Relaxed structures from a DFT study of Au on Si's site next to interstitial H in Si (Fd-3m)

They can include metastable forms and reference structures, such as a clean host or a free molecule. Learned potentials proposed many of the starting structures, and made any amorphous part.

A periodic cell (AuHSi215, charge +1, net moment 1 μB), relaxed in HSE06:
217
Lattice="16.3327 0 0 0 0 16.3327 0 -16.3327 0" pbc="T T T"
Si 0.684 -15.652 0.687
Si 6.124 -15.654 0.667
Si 11.565 -15.653 0.682
Si 3.408 -12.931 0.678
Si 8.842 -12.934 0.676
Si 14.291 -12.927 0.685
Si 0.685 -10.204 0.686
Si 6.124 -10.21 0.68
Si 11.562 -10.215 0.681
Si 3.406 -7.485 0.68
Si 8.843 -7.489 0.684
Si 14.282 -7.523 0.718
Si 0.682 -4.771 0.691
Si 6.127 -4.764 0.679
Si 11.551 -4.771 0.697
Si 3.407 -2.044 0.683
Si 8.843 -2.045 0.675
Si 14.286 -2.048 0.692
Si 4.773 -14.291 2.034
Si 10.201 -14.292 2.04
Si 15.653 -14.289 2.041
Si 2.047 -11.568 2.036
Si 7.487 -11.569 2.04
Si 12.926 -11.57 2.043
Si 4.764 -8.847 2.041
Si 10.206 -8.848 2.043
Si 2.049 -6.126 2.046
Si 7.484 -6.125 2.044
Si 12.923 -6.131 2.048
Si 4.771 -3.403 2.043
Si 10.192 -3.405 2.049
Si 15.653 -3.408 2.045
Si 2.049 -0.68 2.041
Si 7.485 -0.681 2.036
Si 12.924 -0.681 2.043
Si 15.654 -8.864 2.058
Si 3.414 -15.651 3.394
Si 8.844 -15.652 3.403
Si 14.288 -15.65 3.395
Si 0.684 -12.924 3.393
Si 6.128 -12.93 3.401
Si 11.562 -12.93 3.398
Si 3.405 -10.207 3.402
Si 8.845 -10.208 3.403
Si 14.286 -10.209 3.403
Si 0.685 -7.491 3.398
Si 6.124 -7.486 3.404
Si 11.562 -7.487 3.409
Si 3.411 -4.764 3.403
Si 8.837 -4.765 3.413
Si 14.288 -4.768 3.401
Si 0.684 -2.042 3.396
Si 6.131 -2.042 3.405
Si 11.56 -2.042 3.4
Si 2.057 -14.28 4.743
Si 15.661 -11.551 4.745
Si 15.646 -6.139 4.749
Si 15.654 -0.677 4.748
Si 7.486 -14.291 4.766
Si 12.93 -14.286 4.754
Si 4.769 -11.566 4.761
Si 10.206 -11.569 4.764
Si 2.047 -8.841 4.762
Si 7.487 -8.845 4.764
Si 12.926 -8.848 4.764
Si 4.768 -6.121 4.769
Si 10.204 -6.123 4.769
Si 2.043 -3.402 4.756
Si 7.486 -3.399 4.777
Si 12.921 -3.405 4.753
Si 4.769 -0.676 4.761
Si 10.209 -0.68 4.767
Si 6.126 -15.652 6.128
Si 0.686 -15.635 6.088
Si 11.578 -15.644 6.122
Si 3.407 -12.926 6.12
Si 8.849 -12.931 6.126
Si 14.282 -12.889 6.083
Si 0.684 -10.198 6.118
Si 6.128 -10.207 6.124
Si 11.562 -10.203 6.124
Si 3.408 -7.484 6.126
Si 8.842 -7.482 6.129
Si 14.291 -7.49 6.122
Si 0.69 -4.788 6.094
Si 6.119 -4.757 6.136
Si 11.57 -4.762 6.126
Si 3.402 -2.041 6.116
Si 8.856 -2.039 6.136
Si 14.289 -2.041 6.098
Si 15.684 -14.213 7.407
Si 15.631 -3.44 7.432
Si 4.759 -14.291 7.485
Si 10.214 -14.292 7.487
Si 7.486 -11.571 7.486
Si 12.93 -11.559 7.48
Si 2.057 -11.548 7.474
Si 4.773 -8.839 7.486
Si 10.201 -8.845 7.487
Si 15.653 -8.846 7.483
Si 2.037 -6.127 7.485
Si 7.49 -6.113 7.492
Si 12.925 -6.134 7.48
Si 4.749 -3.395 7.496
Si 10.23 -3.393 7.498
Si 2.03 -0.657 7.462
Si 7.488 -0.679 7.49
Si 12.965 -0.671 7.48
Si 14.351 -15.548 8.742
Si 0.667 -2.077 8.734
Si 3.392 -15.651 8.846
Si 8.855 -15.654 8.849
Si 0.686 -12.893 8.829
Si 6.126 -12.934 8.846
Si 11.578 -12.927 8.839
Si 3.414 -10.199 8.845
Si 8.844 -10.209 8.847
Si 14.288 -10.201 8.844
Si 0.684 -7.493 8.846
Si 6.124 -7.473 8.849
Si 11.565 -7.487 8.848
Si 14.308 -4.792 8.836
Si 6.121 -2.038 8.85
Si 3.376 -4.752 8.851
Si 8.857 -4.753 8.852
Si 11.605 -2.023 8.856
Si 2.03 -14.268 10.184
Si 7.488 -14.296 10.207
Si 12.965 -14.286 10.198
Si 4.769 -11.567 10.203
Si 10.209 -11.572 10.208
Si 15.654 -11.553 10.204
Si 2.049 -8.846 10.208
Si 7.485 -8.842 10.208
Si 12.924 -8.849 10.208
Si 4.752 -6.113 10.211
Si 10.211 -6.123 10.21
Si 15.653 -6.145 10.214
Si 1.983 -3.38 10.214
Si 7.486 -3.398 10.209
Si 12.956 -3.428 10.19
Si 4.753 -0.678 10.206
Si 10.22 -0.682 10.209
Au 15.536 -0.664 10.192
H 15.812 -1.876 11.406
Si 6.121 -15.655 11.565
Si 11.605 -15.662 11.55
Si 0.667 -15.539 11.605
Si 3.402 -12.922 11.569
Si 8.856 -12.942 11.566
Si 14.289 -12.904 11.568
Si 0.684 -10.201 11.569
Si 6.131 -10.211 11.57
Si 11.56 -10.205 11.569
Si 3.407 -7.489 11.572
Si 8.843 -7.481 11.572
Si 14.286 -7.498 11.575
Si 0.662 -4.785 11.588
Si 6.117 -4.753 11.568
Si 11.579 -4.771 11.582
Si 3.373 -2.03 11.557
Si 8.852 -2.04 11.567
Si 14.244 -2.263 11.79
Si 4.75 -14.301 12.922
Si 10.23 -14.303 12.92
Si 2.043 -11.562 12.929
Si 7.486 -11.583 12.926
Si 12.921 -11.558 12.933
Si 10.192 -8.854 12.932
Si 15.653 -8.851 12.935
Si 4.771 -8.849 12.93
Si 12.921 -6.153 12.945
Si 2.046 -6.134 12.937
Si 7.48 -6.117 12.928
Si 4.744 -3.394 12.921
Si 10.214 -3.401 12.928
Si 1.983 -0.686 12.908
Si 7.486 -0.681 12.925
Si 15.631 -14.238 12.967
Si 12.956 -0.663 12.955
Si 15.639 -3.572 13.099
Si 3.376 -15.656 14.28
Si 8.857 -15.658 14.28
Si 14.308 -15.642 14.319
Si 0.69 -12.9 14.316
Si 6.119 -12.941 14.285
Si 11.57 -12.932 14.289
Si 3.411 -10.208 14.291
Si 8.837 -10.218 14.292
Si 14.288 -10.206 14.295
Si 0.682 -7.496 14.298
Si 6.127 -7.484 14.291
Si 11.551 -7.503 14.298
Si 3.402 -4.764 14.291
Si 8.847 -4.762 14.289
Si 0.662 -2.061 14.312
Si 11.579 -2.055 14.298
Si 6.117 -2.04 14.281
Si 14.254 -4.881 14.408
Si 7.49 -14.298 15.641
Si 4.768 -11.574 15.648
Si 7.48 -3.401 15.644
Si 4.753 -0.684 15.641
Si 2.037 -14.291 15.654
Si 12.925 -14.286 15.661
Si 10.204 -11.575 15.651
Si 15.646 -11.555 15.666
Si 2.049 -8.851 15.653
Si 12.923 -8.854 15.658
Si 7.484 -8.849 15.653
Si 15.663 -6.191 15.718
Si 4.765 -6.124 15.652
Si 10.2 -6.127 15.654
Si 2.046 -3.409 15.662
Si 12.921 -3.418 15.68
Si 10.211 -0.683 15.651
Si 15.653 -0.687 15.672

A periodic cell (AuHSi215, charge -2), relaxed in HSE06:
217
Lattice="16.3327 0 0 0 0 16.3327 0 -16.3327 0" pbc="T T T"
Si 0.682 -15.654 0.673
Si 6.138 -15.651 0.687
Si 11.577 -15.654 0.669
Si 3.404 -12.93 0.682
Si 8.853 -12.932 0.675
Si 14.293 -12.938 0.669
Si 0.681 -10.196 0.692
Si 6.126 -10.209 0.679
Si 11.571 -10.213 0.675
Si 3.401 -7.483 0.683
Si 8.848 -7.487 0.679
Si 14.29 -7.499 0.687
Si 0.681 -4.763 0.678
Si 6.122 -4.762 0.683
Si 11.569 -4.765 0.682
Si 3.403 -2.042 0.678
Si 8.835 -2.042 0.692
Si 14.294 -2.043 0.673
Si 4.767 -14.29 2.041
Si 10.214 -14.293 2.033
Si 15.654 -14.294 2.038
Si 2.043 -11.568 2.043
Si 7.489 -11.571 2.038
Si 12.933 -11.575 2.033
Si 4.764 -8.846 2.042
Si 10.21 -8.849 2.038
Si 15.653 -8.839 2.049
Si 2.041 -6.12 2.045
Si 7.486 -6.124 2.042
Si 12.93 -6.128 2.041
Si 4.76 -3.401 2.045
Si 10.207 -3.404 2.043
Si 15.653 -3.402 2.041
Si 2.041 -0.681 2.04
Si 7.478 -0.681 2.049
Si 12.933 -0.682 2.038
Si 3.403 -15.651 3.402
Si 8.84 -15.651 3.389
Si 14.292 -15.653 3.403
Si 0.68 -12.929 3.401
Si 6.124 -12.928 3.403
Si 11.571 -12.931 3.397
Si 3.401 -10.205 3.405
Si 8.848 -10.209 3.401
Si 14.29 -10.201 3.389
Si 0.678 -7.478 3.409
Si 6.123 -7.484 3.404
Si 11.567 -7.485 3.403
Si 3.398 -4.759 3.409
Si 8.844 -4.762 3.405
Si 14.29 -4.764 3.402
Si 0.679 -2.039 3.406
Si 6.118 -2.039 3.409
Si 11.569 -2.041 3.401
Si 15.649 -11.55 4.743
Si 10.189 -0.677 4.743
Si 2.038 -14.296 4.766
Si 7.486 -14.29 4.76
Si 12.928 -14.289 4.761
Si 4.761 -11.568 4.766
Si 10.21 -11.57 4.761
Si 2.041 -8.843 4.768
Si 7.486 -8.846 4.764
Si 12.93 -8.847 4.76
Si 4.761 -6.122 4.766
Si 10.208 -6.122 4.766
Si 15.653 -6.118 4.77
Si 2.038 -3.398 4.774
Si 7.482 -3.401 4.768
Si 12.935 -3.398 4.766
Si 4.757 -0.681 4.77
Si 15.651 -0.679 4.771
Si 6.125 -15.651 6.124
Si 11.543 -15.657 6.096
Si 0.68 -15.65 6.136
Si 3.401 -12.933 6.126
Si 8.845 -12.93 6.123
Si 14.296 -12.904 6.096
Si 0.681 -10.21 6.125
Si 6.122 -10.205 6.126
Si 11.569 -10.206 6.123
Si 3.398 -7.479 6.129
Si 8.844 -7.483 6.126
Si 14.29 -7.486 6.124
Si 0.666 -4.75 6.138
Si 6.118 -4.759 6.129
Si 11.572 -4.762 6.126
Si 3.39 -2.027 6.137
Si 8.849 -2.042 6.125
Si 14.289 -2.041 6.136
Si 4.761 -14.296 7.49
Si 10.208 -14.288 7.48
Si 15.627 -14.269 7.451
Si 2.034 -11.579 7.493
Si 7.484 -11.568 7.484
Si 12.927 -11.569 7.48
Si 4.76 -8.843 7.486
Si 10.207 -8.845 7.484
Si 15.653 -8.847 7.486
Si 2.038 -6.114 7.489
Si 7.482 -6.12 7.486
Si 12.935 -6.122 7.49
Si 4.753 -3.398 7.489
Si 10.218 -3.395 7.493
Si 15.672 -3.373 7.515
Si 2.012 -0.7 7.515
Si 7.487 -0.681 7.486
Si 12.908 -0.655 7.451
Si 14.27 -15.631 8.749
Si 8.854 -15.654 8.845
Si 3.391 -15.65 8.847
Si 0.679 -12.953 8.848
Si 6.126 -12.929 8.847
Si 11.549 -12.91 8.849
Si 3.402 -10.21 8.846
Si 8.835 -10.196 8.846
Si 14.294 -10.214 8.845
Si 0.678 -7.482 8.849
Si 6.118 -7.478 8.849
Si 11.569 -7.486 8.847
Si 8.849 -4.763 8.846
Si 14.289 -4.752 8.847
Si 6.121 -2.039 8.849
Si 11.593 -2.04 8.848
Si 3.389 -4.75 8.861
Si 0.61 -1.97 8.917
Si 12.935 -14.296 10.136
Si 2.076 -14.269 10.233
Si 7.489 -14.294 10.206
Si 10.193 -11.554 10.202
Si 15.656 -11.581 10.204
Si 4.784 -11.55 10.211
Si 12.933 -8.85 10.206
Si 2.041 -8.847 10.207
Si 7.478 -8.839 10.206
Si 4.757 -6.118 10.207
Si 10.189 -6.145 10.211
Si 15.651 -6.117 10.209
Si 2.012 -3.372 10.188
Si 7.487 -3.402 10.207
Si 12.908 -3.437 10.233
Si 4.756 -0.679 10.209
Si 10.221 -0.684 10.204
Au 15.571 -0.599 10.288
H 14.64 -15.999 11.22
Si 11.616 -15.672 11.548
Si 14.312 -12.977 11.548
Si 6.124 -15.653 11.567
Si 0.778 -15.631 11.59
Si 3.431 -12.904 11.563
Si 8.858 -12.938 11.567
Si 0.682 -10.214 11.566
Si 6.138 -10.201 11.57
Si 11.577 -10.219 11.567
Si 3.403 -7.486 11.57
Si 8.84 -7.499 11.57
Si 14.292 -7.485 11.567
Si 0.68 -4.752 11.571
Si 6.125 -4.764 11.57
Si 11.543 -4.792 11.563
Si 14.27 -2.138 11.589
Si 3.391 -2.041 11.571
Si 8.854 -2.043 11.566
Si 4.766 -14.289 12.932
Si 10.236 -14.312 12.908
Si 15.724 -14.296 12.925
Si 2.048 -11.569 12.933
Si 7.494 -11.575 12.927
Si 12.952 -11.597 12.908
Si 10.214 -8.855 12.927
Si 15.654 -8.85 12.927
Si 4.767 -8.847 12.93
Si 2.038 -6.122 12.924
Si 7.486 -6.128 12.93
Si 12.928 -6.127 12.932
Si 4.761 -3.398 12.924
Si 10.208 -3.408 12.933
Si 12.935 -0.752 12.925
Si 7.489 -0.682 12.927
Si 15.627 -3.437 12.952
Si 2.077 -0.655 12.952
Si 14.311 -15.672 14.244
Si 3.431 -15.657 14.317
Si 8.858 -15.654 14.282
Si 0.678 -12.91 14.311
Si 6.13 -12.931 14.289
Si 11.581 -12.942 14.279
Si 3.404 -10.206 14.291
Si 8.853 -10.213 14.289
Si 14.293 -10.219 14.282
Si 0.68 -7.486 14.291
Si 6.124 -7.485 14.293
Si 11.571 -7.491 14.289
Si 3.401 -4.762 14.288
Si 8.845 -4.765 14.291
Si 14.296 -4.792 14.317
Si 0.679 -2.04 14.267
Si 6.126 -2.041 14.291
Si 11.549 -2.039 14.31
Si 7.494 -14.293 15.646
Si 12.952 -14.312 15.624
Si 10.217 -11.578 15.642
Si 12.933 -8.855 15.646
Si 7.489 -8.849 15.65
Si 2.034 -3.395 15.642
Si 15.656 -0.684 15.639
Si 2.048 -14.288 15.652
Si 4.766 -11.57 15.65
Si 15.658 -11.554 15.667
Si 2.043 -8.845 15.653
Si 4.761 -6.122 15.652
Si 10.21 -6.126 15.65
Si 15.649 -6.145 15.671
Si 7.484 -3.404 15.653
Si 12.927 -3.408 15.652
Si 4.784 -0.677 15.671
Si 10.193 -0.686 15.667

A periodic cell (AuHSi215, charge -1, net moment 1 μB), relaxed in HSE06:
217
Lattice="16.3327 0 0 0 0 16.3327 0 -16.3327 0" pbc="T T T"
Si 0.676 -15.654 0.673
Si 6.137 -15.653 0.696
Si 11.572 -15.657 0.67
Si 3.4 -12.928 0.685
Si 8.849 -12.934 0.681
Si 14.289 -12.94 0.67
Si 0.678 -10.205 0.685
Si 6.121 -10.208 0.681
Si 11.566 -10.217 0.681
Si 3.396 -7.482 0.681
Si 8.841 -7.489 0.681
Si 14.285 -7.505 0.696
Si 0.675 -4.758 0.672
Si 6.114 -4.764 0.681
Si 11.56 -4.768 0.685
Si 3.391 -2.042 0.672
Si 8.837 -2.046 0.685
Si 14.286 -2.044 0.673
Si 4.762 -14.292 2.044
Si 10.213 -14.297 2.037
Si 15.649 -14.295 2.039
Si 2.039 -11.567 2.045
Si 7.484 -11.571 2.04
Si 12.929 -11.58 2.037
Si 10.204 -8.852 2.04
Si 4.758 -8.846 2.041
Si 2.034 -6.117 2.039
Si 7.478 -6.126 2.041
Si 12.924 -6.13 2.044
Si 4.75 -3.402 2.038
Si 10.199 -3.407 2.045
Si 15.646 -3.403 2.039
Si 2.035 -0.681 2.039
Si 12.928 -0.684 2.039
Si 15.648 -8.857 2.052
Si 7.489 -0.683 2.052
Si 3.397 -15.653 3.401
Si 8.852 -15.655 3.404
Si 14.287 -15.655 3.403
Si 0.676 -12.932 3.401
Si 6.123 -12.93 3.404
Si 11.57 -12.937 3.403
Si 3.399 -10.205 3.405
Si 8.843 -10.211 3.403
Si 14.288 -10.22 3.404
Si 0.675 -7.484 3.398
Si 6.118 -7.486 3.404
Si 11.563 -7.491 3.404
Si 3.393 -4.761 3.406
Si 8.838 -4.767 3.405
Si 14.285 -4.765 3.401
Si 0.673 -2.04 3.403
Si 6.117 -2.043 3.398
Si 11.564 -2.044 3.401
Si 2.035 -14.293 4.764
Si 7.488 -14.292 4.76
Si 12.928 -14.296 4.769
Si 4.761 -11.569 4.764
Si 10.207 -11.574 4.761
Si 15.648 -11.574 4.766
Si 12.925 -8.855 4.76
Si 2.037 -8.841 4.763
Si 7.481 -8.848 4.764
Si 4.755 -6.123 4.765
Si 10.201 -6.128 4.764
Si 15.646 -6.13 4.76
Si 2.031 -3.399 4.77
Si 7.474 -3.404 4.763
Si 12.925 -3.403 4.764
Si 4.762 -0.681 4.76
Si 10.206 -0.683 4.766
Si 15.647 -0.682 4.769
Si 6.125 -15.652 6.12
Si 11.568 -15.662 6.129
Si 0.67 -15.644 6.13
Si 3.398 -12.93 6.123
Si 8.846 -12.933 6.124
Si 14.295 -12.936 6.129
Si 0.677 -10.206 6.12
Si 6.12 -10.208 6.126
Si 11.566 -10.214 6.124
Si 3.394 -7.481 6.128
Si 8.84 -7.488 6.126
Si 14.284 -7.492 6.12
Si 0.667 -4.767 6.124
Si 6.113 -4.762 6.128
Si 11.563 -4.766 6.123
Si 3.399 -2.034 6.123
Si 8.838 -2.045 6.12
Si 14.276 -2.037 6.13
Si 4.764 -14.292 7.482
Si 10.208 -14.294 7.485
Si 15.629 -14.303 7.502
Si 2.036 -11.566 7.483
Si 7.485 -11.571 7.483
Si 12.926 -11.576 7.485
Si 10.203 -8.853 7.483
Si 4.757 -8.844 7.485
Si 15.647 -8.849 7.484
Si 2.032 -6.119 7.491
Si 7.477 -6.125 7.485
Si 12.924 -6.132 7.482
Si 4.751 -3.4 7.491
Si 10.199 -3.404 7.483
Si 15.637 -3.402 7.484
Si 2.035 -0.672 7.484
Si 7.482 -0.682 7.484
Si 12.935 -0.664 7.502
Si 8.846 -15.656 8.846
Si 3.402 -15.643 8.847
Si 0.68 -12.931 8.839
Si 6.125 -12.929 8.845
Si 3.4 -10.206 8.847
Si 8.844 -10.212 8.848
Si 14.288 -10.213 8.846
Si 0.672 -7.486 8.847
Si 6.12 -7.488 8.848
Si 11.561 -7.493 8.845
Si 8.839 -4.768 8.847
Si 14.275 -4.77 8.847
Si 0.689 -2.056 8.805
Si 6.118 -2.04 8.847
Si 11.563 -2.047 8.839
Si 14.335 -15.703 8.878
Si 11.57 -12.938 8.851
Si 3.396 -4.764 8.858
Si 7.484 -14.293 10.206
Si 12.944 -14.312 10.183
Si 2.102 -14.22 10.205
Si 10.207 -11.574 10.205
Si 15.652 -11.574 10.206
Si 4.788 -11.543 10.207
Si 7.482 -8.85 10.206
Si 12.925 -8.852 10.206
Si 2.036 -8.847 10.207
Si 10.175 -6.156 10.207
Si 4.76 -6.128 10.21
Si 15.642 -6.125 10.208
Si 12.852 -3.47 10.205
Si 2.021 -3.389 10.2
Si 7.479 -3.404 10.207
Si 4.758 -0.677 10.208
Si 10.206 -0.687 10.206
Au 15.657 -0.692 10.362
H 0.161 -1.529 11.468
Si 6.122 -15.651 11.57
Si 11.58 -15.661 11.559
Si 0.799 -15.55 11.569
Si 3.444 -12.888 11.571
Si 8.848 -12.935 11.569
Si 14.294 -12.948 11.559
Si 0.677 -10.21 11.568
Si 6.134 -10.196 11.572
Si 11.567 -10.215 11.569
Si 3.393 -7.483 11.571
Si 8.828 -7.502 11.573
Si 14.283 -7.49 11.57
Si 6.115 -4.761 11.571
Si 11.52 -4.812 11.571
Si 0.654 -4.749 11.572
Si 14.182 -2.166 11.569
Si 3.382 -2.021 11.572
Si 8.843 -2.045 11.568
Si 4.77 -14.285 12.936
Si 10.213 -14.303 12.922
Si 15.679 -14.287 12.917
Si 2.044 -11.565 12.931
Si 7.488 -11.57 12.93
Si 12.935 -11.581 12.922
Si 10.203 -8.856 12.93
Si 15.648 -8.85 12.93
Si 4.758 -8.844 12.93
Si 2.026 -6.115 12.923
Si 7.476 -6.126 12.931
Si 12.917 -6.138 12.936
Si 4.748 -3.393 12.923
Si 10.198 -3.412 12.932
Si 15.583 -3.437 12.947
Si 7.482 -0.683 12.93
Si 12.919 -0.714 12.917
Si 2.069 -0.618 12.947
Si 0.659 -2.027 14.247
Si 8.848 -15.657 14.29
Si 14.302 -15.669 14.254
Si 3.438 -15.649 14.326
Si 0.68 -12.923 14.297
Si 6.13 -12.929 14.294
Si 11.571 -12.938 14.284
Si 3.4 -10.206 14.294
Si 8.846 -10.214 14.294
Si 14.289 -10.216 14.29
Si 0.675 -7.486 14.291
Si 6.116 -7.484 14.293
Si 11.562 -7.498 14.294
Si 3.391 -4.759 14.285
Si 8.838 -4.768 14.294
Si 14.281 -4.806 14.326
Si 6.119 -2.043 14.291
Si 11.555 -2.047 14.297
Si 12.94 -14.308 15.628
Si 10.21 -11.577 15.65
Si 4.753 -6.121 15.65
Si 2.02 -3.387 15.626
Si 15.649 -0.684 15.64
Si 2.045 -14.288 15.655
Si 7.489 -14.294 15.654
Si 4.762 -11.57 15.653
Si 15.654 -11.566 15.658
Si 12.927 -8.857 15.654
Si 2.038 -8.845 15.653
Si 7.481 -8.849 15.651
Si 15.645 -6.151 15.676
Si 10.202 -6.13 15.653
Si 7.477 -3.406 15.653
Si 12.92 -3.412 15.655
Si 4.783 -0.68 15.676
Si 10.198 -0.69 15.658

A periodic cell (AuHSi215, net moment 2 μB), relaxed in HSE06:
217
Lattice="16.3327 0 0 0 0 16.3327 0 -16.3327 0" pbc="T T T"
Si 0.682 -15.653 0.683
Si 6.125 -15.654 0.674
Si 11.57 -15.653 0.678
Si 3.403 -12.933 0.676
Si 8.844 -12.933 0.676
Si 14.292 -12.93 0.68
Si 0.682 -10.208 0.682
Si 6.123 -10.21 0.68
Si 11.564 -10.214 0.68
Si 3.403 -7.486 0.68
Si 8.843 -7.488 0.683
Si 14.284 -7.518 0.712
Si 0.681 -4.769 0.688
Si 6.125 -4.765 0.68
Si 11.556 -4.769 0.695
Si 3.404 -2.045 0.682
Si 8.843 -2.045 0.681
Si 14.288 -2.046 0.687
Si 4.767 -14.292 2.035
Si 10.206 -14.292 2.037
Si 15.652 -14.291 2.04
Si 2.044 -11.57 2.038
Si 7.486 -11.57 2.039
Si 12.928 -11.57 2.04
Si 4.763 -8.847 2.041
Si 10.207 -8.848 2.042
Si 2.046 -6.126 2.046
Si 7.484 -6.125 2.044
Si 12.926 -6.129 2.049
Si 4.766 -3.404 2.043
Si 10.198 -3.404 2.05
Si 15.652 -3.405 2.045
Si 2.045 -0.681 2.041
Si 7.483 -0.681 2.036
Si 12.927 -0.681 2.043
Si 15.654 -8.862 2.056
Si 3.408 -15.651 3.398
Si 8.841 -15.652 3.395
Si 14.289 -15.65 3.4
Si 0.681 -12.927 3.398
Si 6.124 -12.929 3.399
Si 11.565 -12.93 3.398
Si 3.402 -10.207 3.402
Si 8.845 -10.208 3.402
Si 14.287 -10.21 3.404
Si 0.682 -7.488 3.402
Si 6.123 -7.485 3.404
Si 11.564 -7.486 3.408
Si 3.406 -4.764 3.405
Si 8.84 -4.765 3.411
Si 14.289 -4.764 3.405
Si 0.681 -2.04 3.401
Si 6.13 -2.042 3.401
Si 11.564 -2.041 3.403
Si 2.047 -14.287 4.754
Si 7.486 -14.289 4.76
Si 12.927 -14.287 4.757
Si 4.765 -11.567 4.761
Si 10.207 -11.568 4.762
Si 15.654 -11.558 4.752
Si 2.044 -8.843 4.764
Si 7.486 -8.845 4.764
Si 12.928 -8.846 4.764
Si 4.765 -6.122 4.768
Si 10.206 -6.123 4.769
Si 15.651 -6.129 4.759
Si 2.043 -3.4 4.762
Si 7.484 -3.401 4.773
Si 12.929 -3.399 4.763
Si 4.773 -0.678 4.756
Si 10.199 -0.679 4.756
Si 15.653 -0.677 4.759
Si 6.129 -15.651 6.123
Si 0.68 -15.639 6.111
Si 11.558 -15.648 6.11
Si 3.404 -12.928 6.122
Si 8.845 -12.928 6.122
Si 14.287 -12.905 6.099
Si 0.681 -10.203 6.121
Si 6.124 -10.205 6.123
Si 11.565 -10.204 6.124
Si 3.403 -7.482 6.127
Si 8.844 -7.482 6.127
Si 14.292 -7.486 6.124
Si 0.682 -4.769 6.115
Si 6.12 -4.76 6.133
Si 11.571 -4.76 6.127
Si 3.412 -2.038 6.113
Si 8.852 -2.04 6.131
Si 14.288 -2.032 6.121
Si 15.653 -14.248 7.442
Si 4.767 -14.288 7.483
Si 10.207 -14.288 7.482
Si 2.047 -11.56 7.481
Si 7.486 -11.566 7.483
Si 12.927 -11.563 7.481
Si 4.767 -8.841 7.486
Si 10.206 -8.843 7.486
Si 15.652 -8.846 7.485
Si 2.038 -6.122 7.488
Si 7.488 -6.118 7.49
Si 12.932 -6.124 7.485
Si 4.754 -3.399 7.493
Si 10.223 -3.394 7.495
Si 15.653 -3.4 7.471
Si 2.051 -0.665 7.462
Si 7.487 -0.68 7.488
Si 12.933 -0.655 7.471
Si 8.852 -15.652 8.847
Si 3.405 -15.648 8.842
Si 14.296 -15.583 8.777
Si 0.68 -12.917 8.833
Si 6.129 -12.929 8.845
Si 11.558 -12.916 8.842
Si 3.408 -10.204 8.845
Si 8.841 -10.201 8.846
Si 14.289 -10.206 8.845
Si 0.682 -7.488 8.847
Si 6.125 -7.48 8.848
Si 11.57 -7.484 8.848
Si 14.309 -4.771 8.841
Si 0.713 -2.047 8.785
Si 6.123 -2.039 8.848
Si 11.594 -2.025 8.849
Si 3.393 -4.763 8.856
Si 8.853 -4.758 8.85
Si 2.051 -14.268 10.191
Si 7.487 -14.294 10.206
Si 12.933 -14.277 10.182
Si 4.773 -11.562 10.205
Si 10.199 -11.562 10.205
Si 15.653 -11.565 10.204
Si 2.045 -8.847 10.208
Si 7.483 -8.842 10.208
Si 12.927 -8.849 10.208
Si 4.762 -6.123 10.211
Si 10.205 -6.13 10.211
Si 15.653 -6.134 10.214
Si 2.017 -3.392 10.207
Si 7.486 -3.401 10.209
Si 12.934 -3.428 10.197
Si 4.759 -0.68 10.206
Si 10.216 -0.682 10.208
Au 15.532 -0.672 10.199
H 15.843 -1.861 11.388
Si 6.123 -15.654 11.566
Si 11.594 -15.655 11.552
Si 0.713 -15.591 11.573
Si 3.412 -12.919 11.564
Si 8.852 -12.936 11.567
Si 14.288 -12.927 11.559
Si 0.681 -10.207 11.567
Si 6.13 -10.207 11.569
Si 11.564 -10.209 11.568
Si 3.404 -7.488 11.571
Si 8.843 -7.487 11.572
Si 14.288 -7.493 11.573
Si 0.664 -4.768 11.583
Si 6.122 -4.76 11.569
Si 11.568 -4.776 11.575
Si 3.389 -2.037 11.564
Si 8.851 -2.041 11.568
Si 14.221 -2.217 11.743
Si 4.754 -14.299 12.925
Si 10.223 -14.301 12.921
Si 15.653 -14.277 12.926
Si 2.043 -11.568 12.927
Si 7.484 -11.579 12.928
Si 12.929 -11.569 12.926
Si 10.198 -8.856 12.931
Si 15.652 -8.851 12.932
Si 4.766 -8.849 12.93
Si 2.04 -6.128 12.932
Si 7.483 -6.122 12.93
Si 12.921 -6.146 12.941
Si 4.755 -3.399 12.926
Si 10.211 -3.403 12.93
Si 2.017 -0.68 12.918
Si 7.486 -0.682 12.927
Si 12.934 -0.67 12.955
Si 15.62 -3.533 13.06
Si 3.393 -15.662 14.29
Si 8.853 -15.656 14.285
Si 14.309 -15.647 14.298
Si 0.682 -12.921 14.295
Si 6.12 -12.939 14.287
Si 11.571 -12.933 14.287
Si 3.406 -10.211 14.29
Si 8.84 -10.217 14.291
Si 14.289 -10.211 14.291
Si 0.681 -7.494 14.296
Si 6.125 -7.486 14.291
Si 11.556 -7.5 14.296
Si 3.401 -4.764 14.291
Si 8.847 -4.764 14.291
Si 0.664 -2.056 14.295
Si 6.122 -2.042 14.287
Si 11.568 -2.048 14.302
Si 14.262 -4.861 14.388
Si 2.038 -14.294 15.648
Si 7.488 -14.296 15.645
Si 4.765 -11.574 15.649
Si 10.206 -11.575 15.649
Si 7.483 -3.403 15.649
Si 12.932 -14.291 15.65
Si 15.651 -11.565 15.656
Si 2.046 -8.852 15.652
Si 12.926 -8.855 15.656
Si 7.484 -8.85 15.652
Si 15.659 -6.181 15.707
Si 4.763 -6.125 15.652
Si 10.203 -6.128 15.655
Si 2.04 -3.405 15.654
Si 12.921 -3.414 15.673
Si 4.762 -0.684 15.65
Si 10.205 -0.684 15.657
Si 15.653 -0.687 15.661
